Relaxed structures: Cu3FeSe4

In Cu3FeSe4, one Fe atom in 4 was replaced by Al, Cr or Ga. All runs used one cell of 32 atoms, in which the atoms and the lattice relaxed.

Al substituting for Fe in Cu3FeSe4 (P-43m), 1 in 4, spin-polarized, relaxed in PBEsol:
{"group": "I-43m", "cell": {"a": 10.877}, "sites": [["Al", "2a", 0, 0, 0], ["Cu", "12d", 0, 0.25, 0.5], ["Cu", "12e", 0, 0, 0.2484], ["Fe", "6b", 0, 0, 0.5], ["Se", "8c", 0.132, 0.132, 0.132], ["Se", "24g", 0.124, 0.124, 0.6253]]}

Al substituting for Fe in Cu3FeSe4 (P-43m), 1 in 4, spin-polarized, relaxed in r2SCAN:
{"group": "I-43m", "cell": {"a": 11.078}, "sites": [["Al", "2a", 0, 0, 0], ["Cu", "12d", 0, 0.25, 0.5], ["Cu", "12e", 0, 0, 0.2516], ["Fe", "6b", 0, 0, 0.5], ["Se", "8c", 0.1273, 0.1273, 0.1273], ["Se", "24g", 0.1236, 0.1236, 0.6239]]}

Cr substituting for Fe in Cu3FeSe4 (P-43m), 1 in 4, spin-polarized, relaxed in PBEsol:
{"group": "I-43m", "cell": {"a": 10.887}, "sites": [["Cr", "2a", 0, 0, 0], ["Cu", "12d", 0, 0.25, 0.5], ["Cu", "12e", 0, 0, 0.2508], ["Fe", "6b", 0, 0, 0.5], ["Se", "8c", 0.123, 0.123, 0.123], ["Se", "24g", 0.1258, 0.374, 0.374]]}

Cr substituting for Fe in Cu3FeSe4 (P-43m), 1 in 4, spin-polarized, relaxed in r2SCAN:
{"group": "I-43m", "cell": {"a": 11.075}, "sites": [["Cr", "2a", 0, 0, 0], ["Cu", "12d", 0, 0.25, 0.5], ["Cu", "12e", 0, 0, 0.2521], ["Fe", "6b", 0, 0, 0.5], ["Se", "8c", 0.1216, 0.1216, 0.1216], ["Se", "24g", 0.1243, 0.3755, 0.3755]]}

Ga substituting for Fe in Cu3FeSe4 (P-43m), 1 in 4, spin-polarized, relaxed in PBEsol:
{"group": "I-43m", "cell": {"a": 10.861}, "sites": [["Cu", "12d", 0, 0.25, 0.5], ["Cu", "12e", 0, 0, 0.2477], ["Fe", "6b", 0, 0, 0.5], ["Ga", "2a", 0, 0, 0], ["Se", "8c", 0.134, 0.134, 0.134], ["Se", "24g", 0.1242, 0.1242, 0.6257]]}

Ga substituting for Fe in Cu3FeSe4 (P-43m), 1 in 4, spin-polarized, relaxed in r2SCAN:
{"group": "I-43m", "cell": {"a": 11.077}, "sites": [["Cu", "12d", 0, 0.25, 0.5], ["Cu", "12e", 0, 0, 0.2524], ["Fe", "6b", 0, 0, 0.5], ["Ga", "2a", 0, 0, 0], ["Se", "8c", 0.1284, 0.1284, 0.1284], ["Se", "24g", 0.1238, 0.1238, 0.6239]]}
